Relaxed crystal structures

Ga12Al11ReN24 (R3), relaxed in r2SCAN:
{"group": "R3", "cell": {"a": 10.947, "c": 15.269}, "sites": [["Re", "3a", 0, 0, -0.02], ["Al", "3a", 0, 0, 0.3332], ["Al", "3a", 0, 0, 0.6701], ["Al", "9b", 0.1692, 0.8301, 0.0015], ["Al", "9b", 0.8316, 0.1694, 0.0013], ["Al", "9b", 0.499, -0.0013, -0.0003], ["N", "3a", 0, 0, 0.1205], ["N", "3a", 0, 0, 0.4577], ["N", "3a", 0, 0, 0.7973], ["N", "9b", 0.1673, 0.8325, 0.1252], ["N", "9b", 0.8349, 0.1674, 0.124], ["N", "9b", 0.4981, -0.0025, 0.1237], ["Ga", "9b", 0.1645, 0.1649, 0.1653], ["Ga", "9b", 0.6667, 0.6666, 0.1678], ["Ga", "9b", 0.4948, 0.3338, 0.1665], ["Ga", "9b", 0.3333, 0.5012, 0.1685], ["N", "9b", 0.1819, 0.1819, 0.9605], ["N", "9b", 0.6673, 0.6676, 0.963], ["N", "9b", 0.503, 0.3351, 0.9643], ["N", "9b", 0.335, 0.5026, 0.9617]]}

Li7TlGa8Te16 (P-4), relaxed in r2SCAN:
{"group": "P-4", "cell": {"a": 9.294, "c": 11.634}, "sites": [["Tl", "1a", 0, 0, 0], ["Li", "1c", 0.5, 0.5, 0], ["Li", "2g", 0, 0.5, 0.5095], ["Li", "4h", 0.2479, 0.2628, 0.2556], ["Ga", "1b", 0, 0, 0.5], ["Ga", "1d", 0.5, 0.5, 0.5], ["Ga", "2g", 0, 0.5, 0.9923], ["Ga", "4h", 0.2553, 0.2508, 0.746], ["Te", "4h", 0.2825, 0.9929, 0.1502], ["Te", "4h", 0.7641, 0.4858, 0.1202], ["Te", "4h", 0.7591, 0.9868, 0.6215], ["Te", "4h", 0.2668, 0.4893, 0.6248]]}

Cs3TlGa4Te8 (P2), relaxed in r2SCAN:
{"group": "P2", "cell": {"a": 8.296, "b": 12.94, "c": 6.739, "beta": 116.67}, "sites": [["Tl", "1a", 0, 0.3667, 0], ["Cs", "1b", 0, 0.6075, 0.5], ["Cs", "1c", 0.5, 0.8447, 0], ["Cs", "1d", 0.5, 0.1087, 0.5], ["Ga", "1a", 0, -0.0218, 0], ["Ga", "1b", 0, -0.0166, 0.5], ["Ga", "1c", 0.5, 0.4577, 0], ["Ga", "1d", 0.5, 0.4653, 0.5], ["Te", "2e", 0.1831, 0.0966, 0.8568], ["Te", "2e", 0.8158, 0.8636, 0.644], ["Te", "2e", 0.6955, 0.5733, 0.8644], ["Te", "2e", 0.2998, 0.3556, 0.6313]]}

Li7AgGa8Te16 (P-4), relaxed in r2SCAN:
{"group": "P-4", "cell": {"a": 9.012, "c": 11.871}, "sites": [["Ag", "1a", 0, 0, 0], ["Li", "1c", 0.5, 0.5, 0], ["Li", "2g", 0, 0.5, 0.501], ["Li", "4h", 0.2496, 0.2536, 0.2509], ["Ga", "1b", 0, 0, 0.5], ["Ga", "1d", 0.5, 0.5, 0.5], ["Ga", "2g", 0, 0.5, -0.0008], ["Ga", "4h", 0.2498, 0.2493, 0.7496], ["Te", "4h", 0.2601, 0.9937, 0.1281], ["Te", "4h", 0.7589, 0.4898, 0.1241], ["Te", "4h", 0.7584, 0.9914, 0.6245], ["Te", "4h", 0.2592, 0.491, 0.6251]]}
